Relaxed surfaces of Sc2CoCuSn2 (Pmc21)

Miller indices refer to the conventional cell with roughly a = 4.4 Å, b = 7.5 Å, c = 6.7 Å. A slab's termination, or an adsorbate's site, needn't be the most stable one. Unless it was free, the lattice is the bulk crystal's, which may come from another functional.

A (011) slab (8 Co, 8 Cu, 16 Sc and 16 Sn atoms), relaxed in RPBE with the first 24 atoms held:
48
Lattice="8.9649 0 0 0 10.1663 0 0 0 22.9357" pbc="T T F"
Sn 0 5.73 9.473
Sn 4.482 5.73 9.473
Cu 2.241 0.599 9.561
Cu 6.724 0.599 9.561
Sc 2.241 7.707 10.33
Sc 6.724 7.707 10.33
Sc 0 2.707 10.442
Sc 4.482 2.707 10.442
Cu 2.241 4.742 10.391
Cu 6.724 4.742 10.391
Sn 0 9.731 10.428
Sn 4.482 9.731 10.428
Sc 2.241 0.17 12.495
Sc 6.724 0.17 12.495
Sn 2.241 3.204 12.494
Sn 6.724 3.204 12.494
Co 0 8.236 12.544
Co 4.482 8.236 12.544
Sc 0 5.354 12.592
Sc 4.482 5.354 12.592
Co 0 2.301 13.296
Co 4.482 2.301 13.296
Sn 2.241 7.328 13.34
Sn 6.724 7.328 13.34
Sn 2.241 8.78 7.278
Sn 6.724 8.78 7.278
Sc 2.241 5.718 7.599
Sc 6.724 5.718 7.599
Sc 0 0.59 7.666
Sc 4.482 0.59 7.666
Sn 2.241 2.655 7.868
Sn 6.724 2.655 7.868
Co 0 3.673 8.019
Co 4.482 3.673 8.019
Co 0 8.041 8.269
Co 4.482 8.041 8.269
Sn 0 0.044 14.623
Sn 4.482 0.044 14.623
Cu 2.241 5.081 14.687
Cu 6.724 5.081 14.687
Sc 2.241 2.081 15.203
Sc 6.724 2.081 15.203
Sc 0 7.23 15.236
Sc 4.482 7.23 15.236
Cu 2.241 9.102 15.354
Cu 6.724 9.102 15.354
Sn 0 4.062 15.552
Sn 4.482 4.062 15.552

A (011) slab (8 Co, 8 Cu, 16 Sc and 16 Sn atoms), relaxed in RPBE with the first 24 atoms held:
48
Lattice="8.9649 0 0 0 10.1663 0 0 0 22.9357" pbc="T T F"
Sn 2.241 8.78 6.028
Sn 6.724 8.78 6.028
Sc 2.241 5.718 6.349
Sc 6.724 5.718 6.349
Sc 0 0.59 6.416
Sc 4.482 0.59 6.416
Sn 2.241 2.655 6.618
Sn 6.724 2.655 6.618
Co 0 3.673 6.769
Co 4.482 3.673 6.769
Co 0 8.041 7.019
Co 4.482 8.041 7.019
Sn 0 5.73 8.223
Sn 4.482 5.73 8.223
Cu 2.241 0.599 8.311
Cu 6.724 0.599 8.311
Cu 2.241 4.742 9.141
Cu 6.724 4.742 9.141
Sc 2.241 7.707 9.08
Sc 6.724 7.707 9.08
Sc 0 2.707 9.192
Sc 4.482 2.707 9.192
Sn 0 9.731 9.178
Sn 4.482 9.731 9.178
Sn 2.241 3.181 11.215
Sn 6.724 3.181 11.215
Sc 2.241 0.154 11.261
Sc 6.724 0.154 11.261
Sc 0 5.335 11.37
Sc 4.482 5.335 11.37
Co 0 8.329 11.374
Co 4.482 8.329 11.374
Sn 2.241 7.317 12.059
Sn 6.724 7.317 12.059
Co 0 2.393 12.222
Co 4.482 2.393 12.222
Sn 0 0.086 13.422
Sn 4.482 0.086 13.422
Cu 2.241 5.118 13.467
Cu 6.724 5.118 13.467
Sc 2.241 2.146 13.976
Sc 6.724 2.146 13.976
Sc 0 7.276 13.994
Sc 4.482 7.276 13.994
Cu 2.241 9.105 14.096
Cu 6.724 9.105 14.096
Sn 0 4.147 14.382
Sn 4.482 4.147 14.382

A (011) slab (8 Co, 8 Cu, 16 Sc and 16 Sn atoms), relaxed in RPBE with the first 24 atoms held:
48
Lattice="8.9649 0 0 0 10.1663 0 0 0 22.9357" pbc="T T F"
Sn 0 4.062 6.134
Sn 4.482 4.062 6.134
Cu 2.241 9.102 6.331
Cu 6.724 9.102 6.331
Sc 0 7.23 6.45
Sc 4.482 7.23 6.45
Sc 2.241 2.081 6.483
Sc 6.724 2.081 6.483
Cu 2.241 5.081 6.999
Cu 6.724 5.081 6.999
Sn 0 0.044 7.063
Sn 4.482 0.044 7.063
Sn 2.241 7.328 8.346
Sn 6.724 7.328 8.346
Co 0 2.301 8.39
Co 4.482 2.301 8.39
Sc 0 5.354 9.093
Sc 4.482 5.354 9.093
Co 0 8.236 9.142
Co 4.482 8.236 9.142
Sc 2.241 0.17 9.19
Sc 6.724 0.17 9.19
Sn 2.241 3.204 9.192
Sn 6.724 3.204 9.192
Sn 0 9.735 11.242
Sn 4.482 9.735 11.242
Sc 0 2.683 11.341
Sc 4.482 2.683 11.341
Sc 2.241 7.763 11.349
Sc 6.724 7.763 11.349
Cu 2.241 4.567 11.488
Cu 6.724 4.567 11.488
Cu 2.241 0.635 12.138
Cu 6.724 0.635 12.138
Sn 0 5.878 12.068
Sn 4.482 5.878 12.068
Co 0 8.081 13.435
Co 4.482 8.081 13.435
Co 0 3.806 13.566
Co 4.482 3.806 13.566
Sn 2.241 2.718 13.838
Sn 6.724 2.718 13.838
Sc 0 0.617 14.03
Sc 4.482 0.617 14.03
Sc 2.241 5.799 14.035
Sc 6.724 5.799 14.035
Sn 2.241 8.824 14.424
Sn 6.724 8.824 14.424

A (011) slab with C added as an adsorbate (1 C, 8 Co, 8 Cu, 16 Sc and 16 Sn atoms), relaxed in RPBE with the first 24 atoms held:
49
Lattice="8.9649 0 0 0 10.1663 0 0 0 22.9357" pbc="T T F"
Sn 0 4.062 6.134
Sn 4.482 4.062 6.134
Cu 2.241 9.102 6.331
Cu 6.724 9.102 6.331
Sc 0 7.23 6.45
Sc 4.482 7.23 6.45
Sc 2.241 2.081 6.483
Sc 6.724 2.081 6.483
Cu 2.241 5.081 6.999
Cu 6.724 5.081 6.999
Sn 0 0.044 7.063
Sn 4.482 0.044 7.063
Sn 2.241 7.328 8.346
Sn 6.724 7.328 8.346
Co 0 2.301 8.39
Co 4.482 2.301 8.39
Sc 0 5.354 9.093
Sc 4.482 5.354 9.093
Co 0 8.236 9.142
Co 4.482 8.236 9.142
Sc 2.241 0.17 9.19
Sc 6.724 0.17 9.19
Sn 2.241 3.204 9.192
Sn 6.724 3.204 9.192
Sn 0 9.837 11.213
Sc 4.482 2.7 11.309
Sc 2.12 7.774 11.336
Sc 6.845 7.774 11.337
Sn 4.483 9.66 11.33
Sc 0 2.742 11.355
Cu 2.227 4.627 11.429
Cu 6.738 4.627 11.429
Sn 4.482 5.887 11.879
Cu 2.266 0.699 12.129
Cu 6.699 0.699 12.13
Sn 0 5.839 12.085
Co 0 8.123 13.356
Co 0 3.764 13.629
Co 4.483 7.676 13.695
Sn 2.324 2.823 13.778
Sn 6.641 2.823 13.778
Co 4.482 4.191 13.939
Sc 0 0.738 14.012
Sc 4.482 0.729 14.083
Sc 2.177 5.872 14.095
Sc 6.787 5.872 14.094
C 4.482 5.952 14.284
Sn 2.252 8.913 14.34
Sn 6.713 8.913 14.34

A (011) slab (8 Co, 8 Cu, 16 Sc and 16 Sn atoms), relaxed in RPBE with the first 24 atoms held:
48
Lattice="8.9649 0 0 0 10.1663 0 0 0 22.9357" pbc="T T F"
Sn 0 4.062 6.134
Sn 4.482 4.062 6.134
Cu 2.241 9.102 6.331
Cu 6.724 9.102 6.331
Sc 0 7.23 6.45
Sc 4.482 7.23 6.45
Sc 2.241 2.081 6.483
Sc 6.724 2.081 6.483
Cu 2.241 5.081 6.999
Cu 6.724 5.081 6.999
Sn 0 0.044 7.063
Sn 4.482 0.044 7.063
Sn 2.241 7.328 8.346
Sn 6.724 7.328 8.346
Co 0 2.301 8.39
Co 4.482 2.301 8.39
Sc 0 5.354 9.093
Sc 4.482 5.354 9.093
Co 0 8.236 9.142
Co 4.482 8.236 9.142
Sc 2.241 0.17 9.19
Sc 6.724 0.17 9.19
Sn 2.241 3.204 9.192
Sn 6.724 3.204 9.192
Sn 0 9.858 11.2
Sc 4.482 2.627 11.262
Sc 2.044 7.757 11.343
Sc 6.921 7.757 11.343
Sn 4.483 9.629 11.285
Sc 0 2.74 11.394
Cu 2.285 4.588 11.496
Cu 6.68 4.588 11.496
Sn 4.482 6.037 11.867
Cu 2.277 0.633 12.141
Cu 6.688 0.633 12.141
Sn 0 5.772 12.31
Co 0 8.153 13.354
Co 4.482 3.988 13.455
Co 4.483 7.998 13.523
Co 0 3.624 13.671
Sn 2.32 2.741 13.82
Sn 6.645 2.741 13.82
Sc 4.482 0.601 14.05
Sc 0 0.7 14.025
Sc 2.541 5.846 14.048
Sc 6.423 5.846 14.048
Sn 2.224 8.858 14.41
Sn 6.741 8.858 14.41
